Relaxed surfaces of Ca9Sn3O2 (P-3m1)

Miller indices refer to the conventional cell with roughly a = 6.9 Å, c = 8.5 Å. A slab's termination, or an adsorbate's site, needn't be the most stable one. Unless it was free, the lattice is the bulk crystal's, which may come from another functional.

A (01-12) slab (27 Ca, 6 O and 9 Sn atoms), relaxed in r2SCAN:
42
Lattice="6.9024 0 0 0 14.6438 0 0 0 25.4852" pbc="T T F"
Ca 6.344 7.311 7.704
Ca 5.554 2.408 8.005
Ca 5.525 12.249 7.955
Ca 3.259 4.709 9.133
Ca 3.27 9.879 9.095
Ca 3.313 0.055 9.286
O 3.641 2.418 9.319
O 3.617 12.22 9.27
Sn 6.777 4.844 9.442
Sn 6.759 9.801 9.422
Sn 6.781 14.635 9.429
Ca 1.642 12.217 10.779
Ca 1.579 2.442 10.919
Ca 1.533 7.298 11.005
Ca 5.09 7.299 11.022
Ca 4.964 12.192 11.087
Ca 5.004 2.464 11.178
Ca 6.838 0.076 12.748
Sn 3.298 4.88 12.743
Ca 6.823 4.88 12.743
O 6.793 7.303 12.705
Sn 3.3 9.74 12.707
Ca 6.838 9.684 12.737
Sn 3.3 0.021 12.779
O 6.793 2.457 12.78
Ca 5.004 7.296 14.307
Ca 4.964 12.212 14.398
Ca 1.533 2.463 14.48
Ca 5.09 2.461 14.464
Ca 1.579 7.319 14.566
Ca 1.642 12.187 14.706
Sn 6.777 4.917 16.044
Sn 6.781 9.769 16.056
Sn 6.759 14.603 16.063
O 3.641 7.342 16.166
Ca 3.313 9.705 16.199
O 3.617 12.184 16.215
Ca 3.259 5.051 16.352
Ca 3.27 14.525 16.391
Ca 5.554 7.352 17.48
Ca 5.525 12.155 17.53
Ca 6.344 2.449 17.781

A (11-20) slab (27 Ca, 6 O and 9 Sn atoms), relaxed in r2SCAN:
42
Lattice="8.4565 0 0 0 11.9553 0 0 0 25.4568" pbc="T T F"
Ca 6.283 10.472 7.717
Ca 3.125 6.74 7.937
Ca 0.366 2.778 7.977
Ca 5.588 2.192 9.118
Ca 2.546 9.966 9.075
O 1.567 7.861 9.249
O 7.228 3.865 9.287
Ca 8.394 6.058 9.261
Sn 8.332 0.063 9.404
Sn 2.745 4.081 9.42
Sn 5.556 8.01 9.395
Ca 5.614 5.023 10.773
Ca 8.349 9.042 10.894
Ca 2.631 1.106 10.969
Ca 8.319 3.051 11.123
Ca 2.689 7.13 11.069
Ca 5.548 10.993 11.076
Ca 8.378 0.009 12.728
O 1.322 2.031 12.728
Sn 5.496 2.042 12.728
Ca 2.732 3.986 12.728
Sn 8.374 6.055 12.728
Ca 5.689 8.029 12.728
O 6.971 10.012 12.728
Sn 2.712 10.068 12.728
Ca 8.319 3.051 14.334
Ca 2.689 7.13 14.388
Ca 5.548 10.993 14.381
Ca 2.631 1.106 14.488
Ca 8.349 9.042 14.563
Ca 5.614 5.023 14.684
Sn 2.745 4.081 16.036
Sn 8.332 0.063 16.052
Sn 5.556 8.01 16.061
O 7.228 3.865 16.17
Ca 8.394 6.058 16.195
O 1.567 7.861 16.208
Ca 5.588 2.192 16.339
Ca 2.546 9.966 16.382
Ca 0.366 2.778 17.479
Ca 3.125 6.74 17.52
Ca 6.283 10.472 17.739

A (10-10) slab (18 Ca, 4 O and 6 Sn atoms), relaxed in r2SCAN:
28
Lattice="6.9024 0 0 0 8.4565 0 0 0 26.9753" pbc="T T F"
Ca 5.869 0.104 7.611
Ca 3.116 2.398 8.451
Sn 6.781 2.894 8.573
O 6.788 7.072 8.794
Ca 1.634 5.808 9.127
Ca 5.299 5.626 9.572
Sn 3.51 8.378 10.448
Ca 0.147 8.439 10.583
Ca 5.099 2.659 11.495
Ca 1.517 2.922 11.516
O 6.886 1.394 12.543
Ca 3.343 5.719 12.492
Sn 6.854 5.63 12.576
Ca 1.794 0.105 13.506
Ca 5.245 8.352 13.469
Sn 3.403 2.826 14.4
O 3.435 7.062 14.433
Ca 6.794 2.738 14.483
Ca 4.969 5.534 15.46
Ca 1.648 5.797 15.481
Ca 3.598 0.018 16.392
Sn 0.059 0.079 16.528
Ca 1.848 2.831 17.404
Ca 5.085 2.649 17.848
O 3.337 1.384 18.181
Sn 3.33 5.563 18.402
Ca 6.567 6.058 18.524
Ca 2.418 8.353 19.364

A (01-11) slab (27 Ca, 6 O and 9 Sn atoms), relaxed in r2SCAN:
42
Lattice="6.9024 0 0 -3.4512 10.3559 0 0 0 29.6638" pbc="T T F"
Ca 4.695 1.662 7.906
Ca 3.517 9.451 8.252
Sn 0.098 9.067 8.402
O -0.26 1.14 9.17
Ca -1.628 6.272 9.158
Ca 1.704 6.299 9.162
Ca 0.021 3.347 9.976
Sn 3.478 3.561 10.04
Ca 1.82 0.676 10.467
O 0.04 5.712 10.74
Ca 5.334 0.482 10.913
Sn 3.503 8.013 11.493
Ca 0.003 7.971 11.56
Ca -1.664 5.157 12.423
Ca 1.782 5.197 12.35
Sn 0.029 2.303 13.206
Ca 3.464 2.371 13.224
O 3.47 4.634 14.035
Ca -1.814 9.782 13.966
Ca 1.709 9.713 14.16
Sn 0.016 6.901 14.832
Ca 3.498 6.901 14.832
Ca 1.709 4.088 15.504
O 3.47 9.168 15.628
Ca 5.088 4.019 15.698
Ca 0.013 1.074 16.439
Sn 3.48 1.143 16.458
Ca -1.664 8.645 17.241
Ca 1.782 8.605 17.314
Ca 0.003 5.831 18.104
Sn 3.503 5.789 18.171
Ca 1.883 2.963 18.75
O 0.04 8.089 18.923
Ca 5.271 2.77 19.197
Sn 3.478 10.241 19.624
Ca 3.472 0.098 19.688
O 3.191 2.305 20.493
Ca -1.628 7.529 20.506
Ca 1.704 7.502 20.502
Sn 0.098 4.735 21.262
Ca 3.517 4.351 21.412
Ca 1.244 1.784 21.758
